Relaxed structures: Fm-3m Pt(100) on Fm-3m HfN(100)

5 cells of Pt(100) on 4 of HfN(100), with [031] along [011]; the film is strained by +2.6% and +2.6% in the plane and −4.4% along its normal. The learned potential PET-MAD placed the film on the substrate, for up to three pairs of terminations. DFT then relaxed up to 6 Å on each side of the interface, with the rest of the substrate held and the rest of the film rigid, and the same atoms of each slab alone.

The interface (Hf24N24Pt30), relaxed in r2SCAN+rVV10:
78
Lattice="6.3839 0 0 0 6.3839 0 0 0 38.4" pbc="T T F"
N 0.007 0 7.52
N 3.199 0 7.52
N 0.007 3.192 7.52
N 3.199 3.192 7.52
Hf 1.601 1.596 7.722
Hf 4.793 1.596 7.722
Hf 1.601 4.788 7.722
Hf 4.793 4.788 7.722
N 1.6 1.595 9.86
N 4.792 1.595 9.86
Hf 0.002 3.191 9.881
Hf 3.194 3.191 9.881
N 1.6 4.787 9.86
N 4.792 4.787 9.86
Hf 0.002 6.383 9.881
Hf 3.194 6.383 9.881
N 0 0 12.133
N 3.192 0 12.133
Hf 1.596 1.596 12.133
Hf 4.788 1.596 12.133
N 0 3.192 12.133
N 3.192 3.192 12.133
Hf 1.596 4.788 12.133
Hf 4.788 4.788 12.133
Hf 3.192 0.004 14.389
Hf 6.379 0.001 14.389
N 1.595 1.596 14.377
N 4.787 1.597 14.363
Hf 3.195 3.192 14.389
Hf 6.383 3.188 14.389
N 1.595 4.788 14.415
N 4.787 4.788 14.377
Hf 4.787 1.597 16.65
Hf 1.594 1.597 16.663
N 0.005 3.196 16.724
N 3.187 3.2 16.724
Hf 1.594 4.789 16.695
Hf 4.787 4.788 16.663
N 0.002 6.377 16.725
N 3.183 6.381 16.724
N 1.594 1.595 18.767
N 4.785 1.599 18.761
N 4.786 4.79 18.767
N 1.595 4.786 18.886
Hf 3.146 0.098 19.227
Hf 0.043 3.094 19.236
Hf 3.288 3.238 19.231
Hf 6.285 6.34 19.232
Pt 1.584 4.809 21.113
Pt 0.302 1.065 21.54
Pt 2.862 2.159 21.541
Pt 5.323 3.521 21.54
Pt 4.229 6.081 21.541
Pt 2.197 0.265 23.403
Pt 0.969 2.954 23.405
Pt 3.432 4.187 23.405
Pt 6.121 5.415 23.403
Pt 4.775 1.61 23.455
Pt 0.313 0.983 25.297
Pt 2.854 2.235 25.297
Pt 5.402 3.53 25.298
Pt 4.15 6.072 25.297
Pt 1.584 4.801 25.351
Pt 2.222 0.332 27.159
Pt 4.776 1.609 27.159
Pt 0.945 2.886 27.159
Pt 3.499 4.162 27.159
Pt 6.053 5.439 27.159
Pt 0.309 0.97 29.036
Pt 2.862 2.247 29.036
Pt 5.416 3.524 29.036
Pt 1.586 4.801 29.036
Pt 4.139 6.077 29.036
Pt 2.223 0.334 30.865
Pt 4.777 1.61 30.865
Pt 0.947 2.887 30.865
Pt 3.5 4.164 30.865
Pt 6.054 5.441 30.865

The strained slab of Fm-3m Pt(100) alone (Pt30), relaxed in r2SCAN+rVV10:
30
Lattice="6.3839 0 0 0 6.3839 0 0 0 22.4" pbc="T T F"
Pt 0.306 0.971 6.583
Pt 2.86 2.248 6.583
Pt 5.414 3.524 6.583
Pt 1.583 4.801 6.583
Pt 4.137 6.078 6.583
Pt 2.221 0.332 8.41
Pt 4.775 1.609 8.41
Pt 0.945 2.886 8.41
Pt 3.498 4.163 8.41
Pt 6.052 5.439 8.41
Pt 0.306 0.97 10.271
Pt 2.859 2.247 10.271
Pt 5.413 3.524 10.271
Pt 1.583 4.801 10.271
Pt 4.136 6.077 10.271
Pt 2.221 0.332 12.139
Pt 4.774 1.609 12.139
Pt 0.944 2.885 12.139
Pt 3.498 4.162 12.139
Pt 6.051 5.439 12.139
Pt 0.308 0.97 14.015
Pt 2.861 2.247 14.015
Pt 5.415 3.524 14.015
Pt 1.584 4.801 14.015
Pt 4.138 6.077 14.015
Pt 2.222 0.333 15.844
Pt 4.776 1.61 15.844
Pt 0.945 2.887 15.844
Pt 3.499 4.164 15.844
Pt 6.053 5.441 15.844
